Relaxed structures: P-4m2 CdZnTe2(112) [zincblende (110)] on P-3m1 PtS2(0001)

2 cells of CdZnTe2(112) on 10 of PtS2(0001), with [1-10] along [1-100]; the film is strained by −0.6% and −1.7% in the plane and +1.2% along its normal. The learned potential PET-MAD placed the film on the substrate, for up to three pairs of terminations. DFT then relaxed up to 6 Å on each side of the interface, with the rest of the substrate held and the rest of the film rigid, and the same atoms of each slab alone.

The interface (20 Cd, 50 Pt, 100 S, 40 Te and 20 Zn atoms), relaxed in r2SCAN+rVV10:
230
Lattice="0 6.1594 0 -17.7806 0 0 0 0 60.48" pbc="T T F"
S -16.006 1.02 6.945
S -12.45 1.02 6.945
S -8.894 1.02 6.945
S -5.338 1.02 6.945
S -1.782 1.02 6.945
S -14.229 4.1 6.945
S -10.672 4.1 6.945
S -7.116 4.1 6.945
S -3.56 4.1 6.945
S -0.004 4.1 6.945
Pt -16.007 3.072 8.182
Pt -12.45 3.072 8.182
Pt -8.894 3.072 8.182
Pt -5.338 3.072 8.182
Pt -1.782 3.072 8.182
Pt -14.229 6.152 8.182
Pt -10.672 6.152 8.182
Pt -7.116 6.152 8.182
Pt -3.56 6.152 8.182
Pt -0.004 6.152 8.182
S -14.229 2.048 9.395
S -10.672 2.048 9.395
S -7.116 2.048 9.395
S -3.56 2.048 9.395
S -0.004 2.048 9.395
S -16.007 5.128 9.395
S -12.451 5.128 9.395
S -8.895 5.128 9.395
S -5.338 5.128 9.395
S -1.782 5.128 9.395
S -16.003 1.027 12.029
S -12.446 1.027 12.029
S -8.89 1.027 12.029
S -5.334 1.027 12.029
S -1.778 1.027 12.029
S -14.225 4.106 12.029
S -10.668 4.106 12.029
S -7.112 4.106 12.029
S -3.556 4.106 12.029
S 0 4.106 12.029
Pt -14.225 0 13.254
Pt -10.668 0 13.254
Pt -7.112 0 13.254
Pt -3.556 0 13.254
Pt 0 0 13.254
Pt -16.003 3.08 13.254
Pt -12.446 3.08 13.254
Pt -8.89 3.08 13.254
Pt -5.334 3.08 13.254
Pt -1.778 3.08 13.254
S -14.225 2.053 14.479
S -10.668 2.053 14.479
S -7.112 2.053 14.479
S -3.556 2.053 14.479
S 0 2.053 14.479
S -16.003 5.133 14.479
S -12.446 5.133 14.479
S -8.89 5.133 14.479
S -5.334 5.133 14.479
S -1.778 5.133 14.479
S -16.003 1.027 17.122
S -12.446 1.027 17.122
S -8.89 1.027 17.122
S -5.334 1.027 17.122
S -1.778 1.027 17.122
S -14.225 4.106 17.122
S -10.668 4.106 17.122
S -7.112 4.106 17.122
S -3.556 4.106 17.122
S 0 4.106 17.122
Pt -14.225 0 18.347
Pt -10.668 0 18.347
Pt -7.112 0 18.347
Pt -3.556 0 18.347
Pt 0 0 18.347
Pt -16.003 3.08 18.347
Pt -12.446 3.08 18.347
Pt -8.89 3.08 18.347
Pt -5.334 3.08 18.347
Pt -1.778 3.08 18.347
S -14.225 2.053 19.572
S -10.668 2.053 19.572
S -7.112 2.053 19.572
S -3.556 2.053 19.572
S 0 2.053 19.572
S -16.003 5.133 19.572
S -12.446 5.133 19.572
S -8.89 5.133 19.572
S -5.334 5.133 19.572
S -1.778 5.133 19.572
S -16.003 1.027 22.215
S -12.446 1.027 22.215
S -8.89 1.027 22.215
S -5.334 1.027 22.215
S -1.778 1.027 22.215
S -14.225 4.106 22.215
S -10.668 4.106 22.215
S -7.112 4.106 22.215
S -3.556 4.106 22.215
S 0 4.106 22.215
Pt -14.225 0 23.441
Pt -10.668 0 23.441
Pt -7.112 0 23.441
Pt -3.556 0 23.441
Pt 0 0 23.441
Pt -16.003 3.08 23.441
Pt -12.446 3.08 23.441
Pt -8.89 3.08 23.441
Pt -5.334 3.08 23.441
Pt -1.778 3.08 23.441
S -14.225 2.053 24.666
S -10.668 2.053 24.666
S -7.112 2.053 24.666
S -3.556 2.053 24.666
S 0 2.053 24.666
S -16.003 5.133 24.666
S -12.446 5.133 24.666
S -8.89 5.133 24.666
S -5.334 5.133 24.666
S -1.778 5.133 24.666
S -1.79 1.052 27.246
S -15.991 1.047 27.254
S -12.425 1.031 27.304
S -8.892 1.023 27.336
S -5.362 1.026 27.299
S -14.207 4.092 27.288
S -10.66 4.082 27.331
S -7.128 4.081 27.327
S -3.575 4.091 27.28
S -0.002 4.105 27.259
Pt -0.003 0.014 28.445
Pt -14.225 0.004 28.479
Pt -3.558 0.003 28.469
Pt -16.004 3.085 28.492
Pt -12.448 3.07 28.54
Pt -5.337 3.069 28.53
Pt -1.781 3.085 28.49
Pt -10.671 6.147 28.535
Pt -7.114 6.146 28.535
Pt -8.892 3.061 28.567
S -14.241 2.036 29.742
S -3.547 2.035 29.732
S -0.003 2.053 29.716
S -5.299 5.142 29.741
S -16.024 5.163 29.689
S -1.766 5.16 29.698
S -10.677 2.017 29.784
S -7.105 2.017 29.783
S -12.476 5.141 29.757
S -8.896 5.133 29.797
Te -6.537 3.857 32.731
Te -15.45 3.805 32.764
Te -11.269 3.618 32.89
Te -2.343 3.593 32.895
Cd -8.952 5.039 33.311
Cd -0.048 4.991 33.463
Zn -13.325 5.004 33.575
Zn -4.389 5.005 33.57
Cd -6.734 2.407 35.103
Te -13.268 0.82 35.218
Te -4.401 0.826 35.211
Cd -15.591 2.391 35.155
Zn -11.11 2.371 35.185
Zn -2.25 2.368 35.204
Te -9.007 0.783 35.328
Te -0.119 0.809 35.379
Te -11.074 3.864 37.386
Te -2.2 3.873 37.395
Cd -13.403 5.409 37.533
Zn -8.936 5.419 37.504
Cd -4.536 5.414 37.528
Zn -0.054 5.412 37.521
Te -15.713 3.84 37.578
Te -6.829 3.826 37.558
Te -8.891 0.791 39.66
Te -0.001 0.791 39.66
Zn -15.646 2.34 39.76
Zn -6.756 2.34 39.76
Cd -11.206 2.362 39.755
Cd -2.316 2.362 39.755
Te -13.514 0.788 39.857
Te -4.624 0.788 39.857
Te -15.6 3.871 41.921
Te -6.709 3.871 41.921
Zn -13.464 5.42 42.021
Cd -9.024 5.442 42.016
Zn -4.574 5.42 42.021
Cd -0.134 5.442 42.016
Te -11.332 3.867 42.119
Te -2.442 3.867 42.119
Te -13.417 0.791 44.183
Te -4.527 0.791 44.183
Zn -11.282 2.34 44.282
Zn -2.392 2.34 44.282
Cd -15.732 2.362 44.278
Cd -6.842 2.362 44.278
Te -9.15 0.788 44.38
Te -0.26 0.788 44.38
Te -11.235 3.871 46.444
Te -2.345 3.871 46.444
Cd -13.55 5.442 46.539
Zn -9.1 5.42 46.544
Cd -4.66 5.442 46.539
Zn -0.209 5.42 46.544
Te -15.858 3.867 46.642
Te -6.968 3.867 46.642
Te -9.053 0.791 48.706
Te -0.163 0.791 48.706
Zn -15.808 2.34 48.805
Zn -6.918 2.34 48.805
Cd -11.368 2.362 48.801
Cd -2.478 2.362 48.801
Te -13.675 0.786 48.924
Te -4.785 0.786 48.924
Te -15.778 3.921 50.92
Te -6.888 3.921 50.92
Te -11.489 3.899 51.125
Te -2.599 3.899 51.125
Zn -13.633 5.451 51.134
Zn -4.743 5.451 51.134
Cd -9.191 5.53 51.167
Cd -0.301 5.53 51.167
Cd -15.852 1.896 52.785
Zn -11.464 1.895 52.753
Cd -6.961 1.896 52.785
Zn -2.573 1.895 52.753
Te -13.542 0.533 53.447
Te -4.652 0.533 53.447
Te -9.324 0.743 53.618
Te -0.434 0.743 53.618

The strained slab of P-4m2 CdZnTe2(112) [zincblende (110)] alone (20 Cd, 40 Te and 20 Zn atoms), relaxed in r2SCAN+rVV10:
80
Lattice="0 6.1594 0 -17.7806 0 0 0 0 34.56" pbc="T T F"
Te -15.453 3.797 6.809
Te -6.561 3.795 6.808
Te -11.243 3.567 7.001
Te -2.352 3.567 7.001
Zn -13.319 4.936 7.699
Cd -8.93 4.927 7.658
Zn -4.429 4.935 7.699
Cd -0.042 4.925 7.661
Cd -15.592 2.383 9.227
Cd -6.702 2.383 9.228
Te -13.291 0.773 9.34
Te -4.399 0.773 9.341
Zn -11.147 2.329 9.312
Zn -2.256 2.328 9.312
Te -9.007 0.794 9.527
Te -0.115 0.792 9.528
Te -11.101 3.843 11.515
Te -2.212 3.843 11.514
Te -15.73 3.81 11.694
Te -6.84 3.809 11.694
Cd -13.427 5.391 11.679
Zn -8.955 5.387 11.669
Cd -4.536 5.391 11.68
Zn -0.066 5.388 11.669
Te -8.923 0.779 13.794
Te -0.032 0.779 13.794
Zn -15.678 2.328 13.894
Cd -11.238 2.349 13.889
Zn -6.787 2.328 13.894
Cd -2.347 2.349 13.889
Te -13.545 0.775 13.991
Te -4.655 0.775 13.991
Te -15.631 3.858 16.056
Te -6.74 3.858 16.056
Zn -13.495 5.407 16.155
Cd -9.055 5.429 16.151
Zn -4.605 5.407 16.155
Cd -0.165 5.429 16.151
Te -11.363 3.854 16.253
Te -2.473 3.854 16.253
Te -13.448 0.779 18.317
Te -4.558 0.779 18.317
Cd -15.764 2.349 18.412
Zn -11.313 2.328 18.417
Cd -6.873 2.349 18.412
Zn -2.423 2.328 18.417
Te -9.181 0.775 18.514
Te -0.291 0.775 18.514
Te -11.266 3.858 20.579
Te -2.376 3.858 20.579
Cd -13.581 5.429 20.674
Zn -9.131 5.407 20.678
Cd -4.691 5.429 20.674
Zn -0.241 5.407 20.678
Te -15.889 3.854 20.776
Te -6.999 3.854 20.776
Te -9.084 0.779 22.84
Te -0.194 0.779 22.84
Zn -15.839 2.328 22.94
Cd -11.399 2.349 22.935
Zn -6.949 2.328 22.94
Cd -2.509 2.349 22.935
Te -13.707 0.773 23.058
Te -4.816 0.773 23.058
Te -15.809 3.908 25.055
Te -6.919 3.908 25.055
Te -11.52 3.886 25.259
Te -2.63 3.886 25.259
Zn -13.664 5.438 25.268
Zn -4.774 5.438 25.268
Cd -9.222 5.517 25.301
Cd -0.332 5.517 25.301
Cd -15.883 1.883 26.92
Zn -11.495 1.882 26.887
Cd -6.993 1.883 26.92
Zn -2.605 1.882 26.887
Te -13.573 0.521 27.581
Te -4.683 0.521 27.581
Te -9.355 0.73 27.752
Te -0.465 0.73 27.752
